Relaxed structures from a DFT study of Ru on Si's site in SiC (P63mc)

They can include metastable forms and reference structures, such as a clean host or a free molecule. Learned potentials proposed many of the starting structures, and made any amorphous part.

A periodic cell (C48RuSi47, charge -3, net moment 3 μB), relaxed in HSE06:
96
Lattice="0 0 10.0772 9.2335 5.3309 0 0 10.6619 0" pbc="T T T"
Si -0.001 -0.001 0.019
Si 1.54 2.666 0.017
Si 4.616 2.673 0.012
Si 0 5.32 0.006
Si 3.084 5.326 0.012
Si 6.166 5.337 0.008
Si 1.533 7.994 0.013
Si 4.62 8.004 0.012
Si 7.693 7.996 0.018
Si 3.067 10.667 0.006
Si 6.15 10.658 0.013
Si 7.703 13.327 0.012
C 1.694 2.755 1.818
C 7.543 8.08 1.82
C 9.23 15.82 1.821
C 6.151 5.328 1.888
C 3.089 5.353 1.895
C 1.55 7.972 1.896
C 4.591 7.998 1.895
C 3.08 10.658 1.886
C 6.14 10.683 1.897
C 9.231 10.665 1.886
C 4.643 13.326 1.895
C 7.684 13.305 1.895
Ru 0.007 1.782 2.526
Si 3.059 1.789 2.505
Si 1.539 4.419 2.506
Si 4.613 4.441 2.508
Si 3.076 7.109 2.511
Si 6.174 7.121 2.507
Si 7.69 9.747 2.507
Si 1.515 9.782 2.507
Si 4.612 9.774 2.508
Si 6.156 12.438 2.511
Si 9.231 12.435 2.508
Si 7.715 15.114 2.507
C 3.079 1.779 4.411
C 1.541 4.442 4.411
C 4.614 4.44 4.412
C 0 7.106 4.411
C 3.079 7.105 4.412
C 6.15 7.11 4.413
C 1.538 9.765 4.413
C 4.615 9.774 4.411
C 7.687 9.776 4.413
C 6.154 12.44 4.412
C 7.694 15.097 4.413
C 9.229 7.105 4.616
Si 0 0.022 5.039
Si 1.516 2.651 5.039
Si 4.611 2.661 5.03
Si -0.001 5.32 5.023
Si 3.072 5.326 5.03
Si 6.164 5.335 5.023
Si 1.541 7.997 5.03
Si 4.619 7.995 5.029
Si 7.714 7.985 5.039
Si 3.069 10.666 5.023
Si 6.157 10.662 5.03
Si 7.694 13.329 5.028
C 1.561 2.678 6.947
C 3.084 5.335 6.921
C 6.158 5.331 6.918
C 1.542 7.987 6.922
C 4.611 7.997 6.921
C 7.669 8.012 6.947
C 0.001 10.632 6.946
C 3.076 10.66 6.918
C 6.149 10.669 6.922
C 9.231 10.661 6.918
C 4.623 13.33 6.921
C 7.693 13.321 6.921
Si 1.535 0.89 7.56
Si 0 3.549 7.56
Si 3.09 3.56 7.566
Si 1.54 6.212 7.558
Si 4.622 6.222 7.559
Si 7.702 6.223 7.559
Si 0.003 8.87 7.566
Si 3.075 8.885 7.56
Si 6.144 8.894 7.566
Si 7.694 11.547 7.56
Si 4.611 11.554 7.558
Si 6.161 14.218 7.559
C 0.001 3.56 9.444
C 3.102 3.567 9.434
C 7.691 6.217 9.442
C 0.004 8.86 9.434
C 6.136 8.9 9.434
C 1.544 11.548 9.444
C 1.545 6.215 9.452
C 4.621 6.227 9.453
C 3.074 8.883 9.453
C 7.691 11.548 9.453
C 4.616 11.558 9.452
C 6.164 14.215 9.453

A periodic cell (C48RuSi47, charge +2, net moment 2 μB), relaxed in DD-RSH-CAM:
96
Lattice="0 0 10.0772 9.2335 5.3309 0 0 10.6619 0" pbc="T T T"
C 1.567 2.681 1.873
C 4.614 2.667 1.884
C 0 5.337 1.885
C 3.079 5.328 1.884
C 6.151 5.328 1.888
C 1.537 7.995 1.882
C 4.611 7.999 1.883
C 7.654 8.021 1.873
C 0.002 10.617 1.873
C 3.083 10.658 1.885
C 6.153 10.662 1.882
C 7.694 13.322 1.884
Si 4.609 4.438 2.527
Si 1.536 4.494 2.54
Si 3.078 7.108 2.526
Si 6.107 7.082 2.539
Ru 9.227 7.105 2.512
Si 1.586 9.745 2.539
Si 4.622 9.768 2.525
Si 7.693 9.828 2.539
Si 3.122 12.41 2.54
Si 6.156 12.438 2.527
Si 9.232 12.446 2.526
Si 7.649 15.076 2.54
C 1.54 4.449 4.418
C 4.616 4.442 4.416
C -0.001 7.107 4.415
C 3.077 7.107 4.415
C 6.146 7.106 4.418
C 9.232 7.107 4.439
C 1.544 9.768 4.417
C 4.616 9.773 4.415
C 7.692 9.781 4.417
C 3.084 12.436 4.418
C 6.154 12.438 4.415
C 7.688 15.098 4.418
Si 0 5.338 5.049
Si 3.087 5.337 5.046
Si 6.149 5.327 5.05
Si 1.54 7.986 5.045
Si 4.606 8.001 5.045
Si 3.085 10.657 5.049
Si 6.147 10.668 5.045
Si 4.626 13.331 5.046
Si 7.693 13.316 5.045
Si 1.587 2.693 5.051
Si 7.645 8.025 5.05
Si 0 10.605 5.05
C 0 0.002 6.925
C 1.537 2.663 6.926
C 0.001 5.334 6.928
C 3.078 5.332 6.929
C 6.152 5.329 6.929
C 1.541 7.996 6.928
C 4.615 7.996 6.929
C 7.697 7.995 6.925
C 3.081 10.66 6.928
C 6.157 10.663 6.928
C 4.619 13.326 6.929
C 7.694 13.326 6.929
Si 0.001 3.563 7.544
Si 7.687 6.214 7.545
Si 0.001 8.875 7.55
Si 6.148 8.89 7.55
Si 1.548 11.545 7.544
Si 3.087 3.559 7.551
Si 1.541 6.221 7.558
Si 4.616 6.22 7.559
Si 3.079 8.884 7.558
Si 4.62 11.55 7.558
Si 7.695 11.551 7.558
Si 6.157 14.214 7.559
C 0.001 3.558 9.444
C 7.692 6.218 9.445
C 1.544 11.549 9.444
C 3.082 3.556 9.453
C 6.156 3.554 9.454
C 1.54 6.22 9.453
C 4.617 6.219 9.454
C 0.001 8.881 9.452
C 3.079 8.886 9.452
C 6.153 8.887 9.451
C 4.618 11.55 9.453
C 7.697 11.55 9.453
Si 1.539 2.665 10.014
Si 7.694 7.997 10.014
Si 0.001 10.661 10.014
Si 0.001 5.34 10.069
Si 3.076 5.335 10.07
Si 6.148 5.326 10.07
Si 1.544 7.996 10.069
Si 4.612 7.993 10.07
Si 3.086 10.658 10.068
Si 6.158 10.667 10.069
Si 4.62 13.323 10.07
Si 7.69 13.325 10.07

A periodic cell (C48RuSi47, charge +1, net moment 1 μB), relaxed in DD-RSH-CAM:
96
Lattice="0 0 10.0772 9.2335 5.3309 0 0 10.6619 0" pbc="T T T"
C 1.577 2.695 1.849
C 4.618 2.671 1.881
C 0.005 5.336 1.886
C 3.085 5.333 1.882
C 6.156 5.331 1.885
C 1.546 7.988 1.883
C 4.614 8.003 1.882
C 7.646 8.045 1.863
C 0.012 10.591 1.874
C 3.086 10.664 1.884
C 6.152 10.673 1.882
C 7.697 13.317 1.884
Si 4.613 4.441 2.521
Si 1.544 4.475 2.532
Si 0.004 7.111 2.521
Si 3.083 7.107 2.52
Si 6.127 7.096 2.525
Ru 9.223 7.1 2.503
Si 1.578 9.747 2.531
Si 4.622 9.775 2.519
Si 7.691 9.818 2.532
Si 3.104 12.428 2.528
Si 6.155 12.441 2.52
Si 7.666 15.081 2.526
C 1.542 4.444 4.416
C 4.619 4.443 4.412
C 0.003 7.107 4.413
C 3.08 7.108 4.411
C 6.149 7.107 4.411
C 1.545 9.768 4.416
C 4.618 9.775 4.412
C 7.694 9.778 4.418
C 3.084 12.439 4.413
C 6.157 12.439 4.411
C 7.692 15.097 4.413
C 0 1.775 4.467
Si 1.565 2.676 5.046
Si 0.003 5.334 5.042
Si 3.085 5.335 5.039
Si 6.155 5.329 5.039
Si 1.543 7.99 5.04
Si 4.612 8.001 5.038
Si 7.665 8.007 5.046
Si 3.083 10.661 5.041
Si 6.154 10.667 5.04
Si 4.625 13.33 5.038
Si 7.697 13.32 5.039
Si 9.232 15.958 5.047
C 1.545 2.668 6.928
C 0.004 5.333 6.925
C 3.083 5.334 6.923
C 6.157 5.331 6.923
C 1.543 7.995 6.926
C 4.617 7.998 6.923
C 7.695 7.999 6.928
C 0.003 10.661 6.928
C 3.082 10.663 6.924
C 6.157 10.666 6.925
C 4.623 13.329 6.923
C 7.698 13.326 6.925
Si 0.004 3.56 7.547
Si 3.09 3.56 7.549
Si 7.693 6.218 7.547
Si 6.151 8.892 7.549
Si 1.548 11.55 7.548
Si 1.544 6.22 7.555
Si 4.62 6.223 7.554
Si 0.005 8.878 7.551
Si 3.081 8.887 7.555
Si 4.621 11.554 7.555
Si 7.698 11.55 7.556
Si 6.161 14.216 7.554
C 0.002 3.558 9.442
C 3.09 3.561 9.442
C 4.622 6.223 9.45
C 7.697 6.219 9.446
C 0.005 8.879 9.449
C 6.152 8.893 9.445
C 1.544 11.549 9.443
C 4.619 11.554 9.449
C 1.544 6.219 9.45
C 3.081 8.888 9.45
C 7.7 11.551 9.451
C 6.161 14.218 9.45
Si 1.546 2.669 10.026
Si 7.691 8 10.031
Si 0.002 10.658 10.036
Si 0.004 5.335 10.071
Si 3.082 5.335 10.069
Si 6.155 5.33 10.07
Si 1.547 7.994 10.071
Si 4.616 7.997 10.07
Si 3.084 10.662 10.07
Si 6.157 10.669 10.07
Si 4.622 13.329 10.068
Si 7.695 13.325 10.071

A periodic cell (C48RuSi47), relaxed in DD-RSH-CAM:
96
Lattice="0 0 10.0772 9.2335 5.3309 0 0 10.6619 0" pbc="T T T"
Si 0 5.329 -0.001
Si 6.157 5.331 0
C 1.605 2.704 1.86
C 0 5.33 1.888
C 3.088 5.337 1.886
C 6.156 5.33 1.891
C 1.541 7.982 1.885
C 4.601 8.001 1.886
C 7.62 8.038 1.858
C 3.077 10.661 1.887
C 6.144 10.672 1.885
C 4.627 13.332 1.885
C 7.691 13.311 1.886
C 9.232 15.909 1.858
Si 4.617 4.442 2.521
Si 1.547 4.462 2.524
Si 3.076 7.107 2.52
Si 6.13 7.107 2.523
Ru 9.23 7.107 2.51
Si 1.552 9.752 2.523
Si 4.612 9.773 2.518
Si 7.682 9.795 2.522
Si 3.099 12.436 2.523
Si 6.155 12.438 2.52
Si 9.231 12.435 2.519
Si 7.681 15.083 2.523
C 3.081 1.778 4.416
C 1.542 4.444 4.416
C 4.617 4.442 4.415
C 0 7.106 4.413
C 3.077 7.107 4.413
C 6.151 7.109 4.416
C 1.539 9.769 4.415
C 4.615 9.774 4.413
C 7.691 9.775 4.415
C 6.155 12.438 4.413
C 7.694 15.099 4.417
C 9.232 7.107 4.507
Si 4.62 2.666 5.038
Si 0 5.33 5.037
Si 3.081 5.332 5.038
Si 6.157 5.331 5.037
Si 1.539 7.994 5.037
Si 4.614 7.998 5.037
Si 3.078 10.662 5.037
Si 6.153 10.663 5.037
Si 7.695 13.324 5.037
Si 1.548 2.67 5.051
Si 7.685 8.002 5.051
Si 0.001 10.651 5.051
C 1.545 2.669 6.939
C 0.001 5.33 6.925
C 3.08 5.333 6.925
C 6.156 5.33 6.925
C 1.54 7.993 6.924
C 4.613 7.997 6.924
C 7.688 8 6.939
C 0.001 10.654 6.939
C 3.078 10.662 6.924
C 6.154 10.664 6.924
C 4.621 13.328 6.925
C 7.695 13.323 6.925
Si 0.001 3.556 7.557
Si 3.087 3.558 7.555
Si 1.541 6.218 7.556
Si 4.619 6.221 7.556
Si 7.694 6.218 7.556
Si 0.002 8.876 7.555
Si 3.076 8.886 7.556
Si 6.148 8.889 7.555
Si 1.542 11.549 7.557
Si 7.695 11.548 7.556
Si 4.617 11.552 7.556
Si 6.16 14.215 7.556
C 3.091 3.562 9.444
C 0.001 8.869 9.444
C 6.143 8.893 9.444
C 1.54 0.888 9.45
C 0.001 3.555 9.45
C 1.541 6.215 9.451
C 4.62 6.223 9.452
C 7.695 6.219 9.45
C 3.075 8.887 9.451
C 7.695 11.546 9.451
C 4.615 11.553 9.451
C 6.161 14.217 9.452
Si 1.548 2.671 10.054
Si 4.621 2.667 10.074
Si 3.082 5.334 10.075
Si 1.54 7.991 10.074
Si 4.611 7.998 10.075
Si 7.683 8.002 10.053
Si -0.001 10.649 10.053
Si 3.076 10.663 10.076
Si 6.152 10.665 10.074
Si 7.694 13.321 10.075

A periodic cell (C48RuSi47, charge -1, net moment 1 μB), relaxed in DD-RSH-CAM:
96
Lattice="0 0 10.0772 9.2335 5.3309 0 0 10.6619 0" pbc="T T T"
Si 1.534 2.663 0.005
Si 4.618 2.669 0.001
Si 0 5.322 0.001
Si 3.082 5.33 0.001
Si 3.07 10.665 0
C 7.597 8.034 1.825
C 9.217 15.89 1.825
C 1.611 2.707 1.866
C 3.086 5.34 1.888
C 6.152 5.329 1.888
C 1.538 7.979 1.885
C 4.594 8.003 1.885
C 3.071 10.664 1.889
C 6.141 10.67 1.885
C 9.232 10.654 1.89
C 4.629 13.329 1.887
C 7.689 13.305 1.885
Si 3.085 1.785 2.527
Si 1.55 4.443 2.527
Si 4.615 4.441 2.518
Si 3.074 7.108 2.515
Si 6.135 7.113 2.509
Ru 9.215 7.097 2.526
Si 1.531 9.76 2.513
Si 4.606 9.775 2.515
Si 7.679 9.773 2.514
Si 6.154 12.435 2.515
Si 9.229 12.429 2.515
Si 7.689 15.084 2.509
C 3.083 1.781 4.422
C 1.545 4.444 4.422
C 4.619 4.444 4.413
C 7.7 4.445 4.41
C 0.003 7.105 4.411
C 3.081 7.109 4.41
C 6.161 7.111 4.41
C 1.538 9.773 4.411
C 4.615 9.777 4.411
C 7.694 9.772 4.412
C 6.159 12.441 4.41
C 0.022 1.79 4.58
Si 4.62 2.667 5.037
Si 0.003 5.326 5.034
Si 3.081 5.333 5.037
Si 6.162 5.335 5.029
Si 1.542 7.998 5.031
Si 4.622 7.999 5.031
Si 3.075 10.666 5.034
Si 6.158 10.663 5.031
Si 7.699 13.33 5.031
Si 0.008 0.013 5.055
Si 1.543 2.668 5.07
Si 7.71 7.997 5.056
C 4.623 2.668 6.925
C 0.001 5.331 6.924
C 3.084 5.334 6.925
C 6.155 5.33 6.919
C 1.542 7.992 6.919
C 4.615 7.998 6.919
C 7.682 8.006 6.946
C 0.002 10.646 6.946
C 3.079 10.662 6.924
C 6.154 10.666 6.919
C 7.696 13.324 6.919
C 1.561 2.677 6.958
Si 1.541 0.89 7.563
Si 0.004 3.554 7.563
Si 3.09 3.56 7.57
Si 1.542 6.217 7.555
Si 4.621 6.223 7.555
Si 7.694 6.219 7.555
Si 0.003 8.873 7.557
Si 3.077 8.886 7.554
Si 6.148 8.893 7.558
Si 7.695 11.548 7.554
Si 4.617 11.553 7.555
Si 6.162 14.216 7.555
C 7.687 6.215 9.439
C 0.002 8.865 9.434
C 3.073 8.886 9.45
C 6.14 8.896 9.434
C 7.694 11.545 9.45
C 3.091 3.561 9.451
C 1.542 6.213 9.451
C 4.62 6.224 9.451
C 9.232 8.886 9.451
C 1.54 11.547 9.451
C 4.613 11.555 9.451
C 6.161 14.216 9.451
Si 6.159 5.333 10.075
Si 9.225 5.327 10.064
Si 1.535 7.991 10.072
Si 4.614 8.002 10.073
Si 7.687 7.991 10.064
Si 6.149 10.661 10.073
Si 7.698 13.322 10.073

A periodic cell (C48RuSi47, charge -2, net moment 2 μB), relaxed in DD-RSH-CAM:
96
Lattice="0 0 10.0772 9.2335 5.3309 0 0 10.6619 0" pbc="T T T"
Si 1.543 2.669 0.019
Si 4.618 2.67 0.004
Si 3.083 5.33 0.006
Si 6.162 5.335 0.003
Si 9.23 5.333 0.004
Si 1.532 7.995 0.002
Si 4.619 8.002 0.009
Si 7.694 7.992 0.002
Si 3.068 10.665 0.004
Si 6.151 10.655 0.002
Si 9.231 10.652 0.004
Si 7.702 13.326 0.009
C 1.683 2.751 1.839
C 7.576 8.032 1.827
C 9.204 15.871 1.829
C 0 5.327 1.891
C 6.145 5.324 1.887
C 3.087 5.358 1.891
C 1.536 7.984 1.889
C 4.593 7.997 1.894
C 3.074 10.665 1.89
C 6.144 10.666 1.89
C 4.644 13.322 1.89
C 7.683 13.307 1.894
Ru 0.002 1.778 2.505
Si 3.082 1.797 2.514
Si 1.557 4.437 2.515
Si 4.611 4.44 2.509
Si 7.698 4.445 2.514
Si 3.072 7.115 2.512
Si 6.161 7.108 2.512
Si 1.517 9.771 2.506
Si 4.607 9.769 2.512
Si 7.682 9.755 2.506
Si 6.158 12.429 2.512
Si 9.225 12.434 2.512
C 3.081 1.779 4.415
C 1.542 4.445 4.416
C 4.614 4.441 4.41
C 3.074 7.109 4.411
C 6.151 7.107 4.413
C 1.532 9.775 4.409
C 4.614 9.771 4.411
C 7.692 9.766 4.409
C 6.154 12.435 4.41
C 9.23 12.438 4.411
C 7.693 15.099 4.414
C 0.005 1.779 4.591
Si 4.615 2.664 5.034
Si -0.001 5.323 5.027
Si 3.076 5.33 5.034
Si 6.16 5.333 5.028
Si 9.227 5.353 5.047
Si 1.536 8.001 5.028
Si 4.617 7.993 5.031
Si 7.711 7.979 5.046
Si 3.072 10.665 5.027
Si 6.159 10.657 5.028
Si 7.691 13.328 5.032
Si 1.528 2.659 5.053
C 3.081 5.337 6.923
C 6.157 5.331 6.92
C 1.541 7.992 6.918
C 4.612 7.996 6.922
C 7.676 8.01 6.946
C 0.004 10.638 6.946
C 3.077 10.661 6.92
C 6.153 10.665 6.918
C 9.232 10.661 6.92
C 4.625 13.326 6.922
C 7.694 13.322 6.922
C 1.564 2.68 6.951
Si 1.539 0.893 7.563
Si 0.004 3.551 7.562
Si 3.095 3.563 7.567
Si 1.539 6.217 7.558
Si 4.621 6.221 7.559
Si 7.7 6.221 7.556
Si 0.002 8.873 7.564
Si 3.076 8.886 7.558
Si 6.146 8.891 7.563
Si 7.694 11.547 7.558
Si 4.616 11.551 7.557
Si 6.16 14.217 7.559
C 0.004 3.559 9.448
C 3.101 3.567 9.438
C 7.69 6.216 9.44
C 0.002 8.866 9.436
C 6.14 8.895 9.435
C 1.545 11.553 9.449
C 1.541 6.216 9.453
C 4.621 6.226 9.454
C 3.074 8.883 9.453
C 7.691 11.547 9.453
C 4.615 11.554 9.453
C 6.164 14.215 9.454

A periodic cell (C48RuSi47, charge -4, net moment 2 μB), relaxed in DD-RSH-CAM:
96
Lattice="0 0 10.0772 9.2335 5.3309 0 0 10.6619 0" pbc="T T T"
Si 1.55 2.672 0.016
Si 4.622 2.676 0.006
Si 0.005 5.323 0.004
Si 3.089 5.33 0.006
Si 6.169 5.339 0.006
Si 1.537 7.997 0.006
Si 4.624 8.008 0.007
Si 7.697 8 0.02
Si 0.005 10.663 0.021
Si 3.074 10.67 0.004
Si 6.155 10.659 0.006
Si 7.708 13.328 0.007
C 1.704 2.76 1.818
C 7.534 8.084 1.821
C 9.23 15.81 1.822
C 6.152 5.329 1.888
C 3.091 5.355 1.892
C 1.55 7.97 1.893
C 4.589 8.001 1.893
C 3.079 10.66 1.886
C 6.139 10.684 1.893
C 9.232 10.663 1.886
C 4.646 13.327 1.892
C 7.685 13.301 1.893
Ru 0.008 1.783 2.516
Si 3.063 1.791 2.509
Si 1.542 4.421 2.509
Si 4.613 4.441 2.511
Si 3.075 7.109 2.513
Si 6.17 7.121 2.51
Si 7.686 9.749 2.509
Si 1.515 9.777 2.509
Si 4.61 9.774 2.512
Si 6.155 12.436 2.513
Si 9.232 12.433 2.512
Si 7.713 15.11 2.51
C 3.076 1.779 4.412
C 1.539 4.439 4.412
C 4.613 4.44 4.411
C 3.073 7.108 4.41
C 6.147 7.109 4.413
C 1.531 9.767 4.412
C 4.609 9.773 4.412
C 7.684 9.769 4.412
C 6.154 12.436 4.41
C 9.229 12.432 4.412
C 7.691 15.097 4.413
C 9.226 7.103 4.611
Si 1.514 2.65 5.048
Si 3.072 5.329 5.034
Si 6.162 5.334 5.031
Si 1.535 7.997 5.033
Si 4.615 7.993 5.035
Si 9.229 10.647 5.03
Si 3.064 10.666 5.03
Si 6.155 10.658 5.033
Si 4.613 13.323 5.034
Si 7.692 13.327 5.035
Si 9.23 5.35 5.053
Si 7.71 7.982 5.052
C 3.077 5.333 6.92
C 6.149 5.328 6.923
C 1.535 7.986 6.92
C 4.604 7.997 6.922
C 3.074 10.659 6.922
C 6.145 10.663 6.92
C 9.229 10.659 6.922
C 4.619 13.326 6.92
C 7.689 13.316 6.923
C 1.558 2.676 6.951
C 7.667 8.007 6.955
C 9.23 15.964 6.955
Si 1.535 0.89 7.558
Si -0.001 3.548 7.558
Si 3.092 3.562 7.559
Si 1.54 6.215 7.552
Si 4.618 6.222 7.553
Si 7.696 6.219 7.56
Si 3.071 8.884 7.552
Si 6.141 8.891 7.56
Si 7.691 11.544 7.551
Si 4.614 11.553 7.551
Si 6.159 14.216 7.553
Si 9.232 14.2 7.561
C 0.009 3.562 9.446
C 3.111 3.572 9.429
C 7.698 6.221 9.447
C 0.008 8.864 9.432
C 6.141 8.902 9.431
C 1.552 11.553 9.446
C 1.55 6.218 9.45
C 4.628 6.231 9.451
C 3.078 8.889 9.45
C 7.698 11.549 9.45
C 4.622 11.561 9.45
C 6.172 14.219 9.451

A periodic cell (C48RuSi47, charge -3, net moment 3 μB), relaxed in DD-RSH-CAM:
96
Lattice="0 0 10.0772 9.2335 5.3309 0 0 10.6619 0" pbc="T T T"
Si 1.543 2.668 0.017
Si 4.617 2.674 0.012
Si 0 5.32 0.006
Si 3.085 5.327 0.012
Si 6.166 5.337 0.008
Si 1.533 7.992 0.013
Si 4.62 8.005 0.012
Si 7.691 7.998 0.018
Si 0 10.659 0.02
Si 3.067 10.668 0.006
Si 6.149 10.659 0.013
Si 7.704 13.326 0.012
C 1.696 2.756 1.818
C 7.54 8.082 1.819
C 9.231 15.817 1.821
C 6.153 5.329 1.889
C 3.091 5.354 1.895
C 1.55 7.97 1.896
C 4.59 8 1.895
C 3.078 10.66 1.886
C 6.138 10.684 1.897
C 9.231 10.662 1.886
C 4.644 13.327 1.895
C 7.684 13.304 1.895
Ru 0.006 1.782 2.524
Si 3.06 1.792 2.504
Si 1.542 4.419 2.504
Si 4.614 4.441 2.507
Si 3.077 7.108 2.511
Si 6.172 7.123 2.506
Si 7.687 9.748 2.506
Si 1.514 9.779 2.506
Si 4.61 9.774 2.508
Si 6.156 12.438 2.51
Si 9.231 12.433 2.507
Si 7.716 15.112 2.506
C 3.077 1.779 4.41
C 1.54 4.44 4.41
C 4.614 4.44 4.411
C 0 7.106 4.41
C 3.079 7.105 4.411
C 6.151 7.11 4.412
C 1.537 9.766 4.412
C 4.615 9.774 4.411
C 7.687 9.774 4.412
C 6.154 12.44 4.411
C 7.695 15.098 4.412
C 9.229 7.104 4.617
Si 0 0.022 5.042
Si 1.515 2.651 5.042
Si 4.61 2.661 5.029
Si -0.001 5.32 5.023
Si 3.071 5.326 5.029
Si 6.163 5.335 5.023
Si 1.541 7.997 5.029
Si 4.619 7.995 5.028
Si 7.714 7.984 5.042
Si 3.069 10.666 5.023
Si 6.157 10.662 5.029
Si 7.694 13.329 5.028
C 1.562 2.678 6.949
C 3.084 5.335 6.92
C 6.158 5.332 6.918
C 1.542 7.986 6.921
C 4.61 7.997 6.92
C 7.668 8.012 6.948
C 0.001 10.631 6.948
C 3.075 10.66 6.918
C 6.149 10.669 6.921
C 9.231 10.661 6.918
C 4.623 13.33 6.92
C 7.693 13.321 6.92
Si 1.535 0.89 7.562
Si 0 3.549 7.562
Si 3.091 3.561 7.566
Si 1.54 6.211 7.558
Si 4.622 6.221 7.559
Si 7.702 6.223 7.561
Si 0.003 8.869 7.566
Si 3.075 8.885 7.559
Si 6.143 8.894 7.567
Si 7.693 11.547 7.56
Si 4.611 11.554 7.558
Si 6.161 14.218 7.559
C 0.001 3.559 9.446
C 3.103 3.568 9.434
C 7.692 6.218 9.444
C 0.004 8.859 9.434
C 6.135 8.901 9.434
C 1.544 11.549 9.446
C 1.546 6.214 9.452
C 4.622 6.227 9.453
C 3.073 8.883 9.453
C 7.691 11.547 9.454
C 4.615 11.559 9.452
C 6.166 14.216 9.453
